Relaxed surfaces of InCd (P4/mmm)

Miller indices refer to the conventional cell with roughly a = 3.2 Å, c = 4.5 Å. A slab's termination, or an adsorbate's site, needn't be the most stable one. Unless it was free, the lattice is the bulk crystal's, which may come from another functional.

A (101) slab (6 Cd and 6 In atoms), relaxed in r2SCAN+rVV10:
12
Lattice="3.2344 0 0 0 5.5111 0 0 0 27.474" pbc="T T F"
In 0 5.371 7.115
Cd 1.617 2.587 7.22
Cd 1.617 0.736 9.811
In 0 3.527 9.838
In 0 1.669 12.435
Cd 1.617 4.433 12.444
Cd 1.617 2.609 15.03
In 0 5.372 15.039
In 0 3.515 17.636
Cd 1.617 0.795 17.663
Cd 1.617 4.454 20.254
In 0 1.671 20.359

A (100) slab (10 Cd and 10 In atoms), relaxed in r2SCAN+rVV10:
20
Lattice="3.2344 0 0 0 8.9241 0 0 0 30.5522" pbc="T T F"
In 0 0 7.425
Cd 1.617 2.148 8.934
Cd 1.617 6.776 8.934
In 0 4.462 10.093
In 0 0 10.725
Cd 1.617 2.227 12.111
Cd 1.617 6.697 12.111
In 0 4.462 13.377
In 0 0 13.939
Cd 1.617 2.231 15.276
Cd 1.617 6.693 15.276
In 0 4.462 16.614
In 0 0 17.175
Cd 1.617 2.235 18.441
Cd 1.617 6.689 18.441
In 0 4.462 19.828
In 0 0 20.46
Cd 1.617 2.314 21.618
Cd 1.617 6.61 21.618
In 0 4.462 23.127

A (112) slab (20 Cd and 20 In atoms), relaxed in r2SCAN+rVV10:
40
Lattice="6.3901 0 0 0 9.1484 0 0 0 30.3503" pbc="T T F"
In 6.221 0 7.197
Cd 2.89 0 7.571
In 4.628 2.235 8.74
In 4.628 6.913 8.74
Cd 1.366 2.244 8.805
Cd 1.366 6.905 8.805
In 2.987 4.574 10.017
Cd 6.212 4.574 10.007
Cd 6.295 0 10.46
In 3.164 0 10.67
Cd 4.659 2.433 11.901
Cd 4.659 6.716 11.901
In 1.445 2.367 11.986
In 1.445 6.781 11.986
Cd 3.033 4.574 13.495
In 6.198 0 13.575
In 6.217 4.574 13.584
Cd 2.993 0 13.664
Cd 1.399 2.287 15.175
In 4.594 2.3 15.175
In 4.594 6.848 15.175
Cd 1.399 6.861 15.175
Cd 6.196 0 16.687
In 2.991 0 16.776
In 2.971 4.574 16.766
Cd 6.156 4.574 16.855
In 1.354 2.367 18.364
Cd 4.53 2.433 18.449
Cd 4.53 6.716 18.449
In 1.354 6.781 18.364
In 6.025 0 19.68
Cd 2.894 0 19.89
Cd 2.977 4.574 20.343
In 6.202 4.574 20.334
Cd 1.432 2.244 21.546
Cd 1.432 6.905 21.546
In 4.56 2.235 21.611
In 4.56 6.913 21.611
Cd 6.298 0 22.779
In 2.967 0 23.153

A (110) slab (7 Cd and 7 In atoms), relaxed in r2SCAN+rVV10:
14
Lattice="4.4621 0 0 0 4.5742 0 0 0 28.1026" pbc="T T F"
In 0 2.287 7.033
Cd 2.231 0 7.175
Cd 2.231 2.287 9.446
In 0 0 9.461
Cd 2.231 0 11.713
In 0 2.287 11.776
In 0 0 14.051
Cd 2.231 2.287 14.051
In 0 2.287 16.327
Cd 2.231 0 16.39
In 0 0 18.642
Cd 2.231 2.287 18.657
Cd 2.231 0 20.928
In 0 2.287 21.07

A (211) slab (11 Cd and 11 In atoms), relaxed in r2SCAN+rVV10:
22
Lattice="5.5111 0 0 -1.7145 6.1558 0 0 0 28.1399" pbc="T T F"
In 0.369 0.276 7.272
Cd -0.67 3.328 7.486
In 2.044 4.241 8.312
Cd 3.039 1.137 8.422
In 0.332 1.838 10.058
Cd -0.72 4.974 10.08
Cd 2.984 2.75 11.234
In 1.981 5.798 11.273
In 0.137 3.465 12.7
Cd 0.89 0.359 12.756
In 3.613 1.171 14.07
Cd 2.756 4.249 14.07
Cd 0.824 1.982 15.384
In -0.137 5.032 15.44
In 3.53 2.7 16.867
Cd 2.527 5.747 16.906
In 1.382 0.504 18.082
Cd 0.72 3.524 18.06
Cd 4.187 1.205 19.718
In 3.467 4.257 19.828
Cd 0.67 5.17 20.654
In 1.346 2.066 20.868

A (201) slab (20 Cd and 20 In atoms), relaxed in r2SCAN+rVV10:
40
Lattice="3.2344 0 0 0 18.9844 0 0 0 29.5844" pbc="T T F"
Cd 1.617 1.173 7.55
In 0 8.218 7.955
In 0 17.635 8.186
Cd 1.617 5.729 8.859
Cd 1.617 15.147 8.941
In 0 3.152 9.227
In 0 12.608 9.42
Cd 1.617 10.01 9.897
Cd 1.617 0.374 10.474
In 0 7.4 11.095
In 0 16.72 11.273
Cd 1.617 4.734 11.773
Cd 1.617 14.069 11.894
In 0 2.176 12.385
In 0 11.413 12.376
Cd 1.617 8.84 13.288
Cd 1.617 18.372 13.348
In 0 6.173 14.13
In 0 15.577 14.204
Cd 1.617 3.61 14.8
Cd 1.617 12.957 14.785
In 0 0.99 15.38
In 0 10.393 15.454
Cd 1.617 17.179 16.236
Cd 1.617 7.726 16.296
In 0 5.153 17.208
In 0 14.391 17.2
Cd 1.617 2.497 17.691
Cd 1.617 11.833 17.811
In 0 18.831 18.312
In 0 9.167 18.489
Cd 1.617 16.193 19.11
Cd 1.617 6.556 19.688
In 0 3.959 20.165
In 0 13.414 20.357
Cd 1.617 1.42 20.643
Cd 1.617 10.838 20.725
In 0 17.916 21.398
In 0 8.348 21.63
Cd 1.617 15.394 22.034
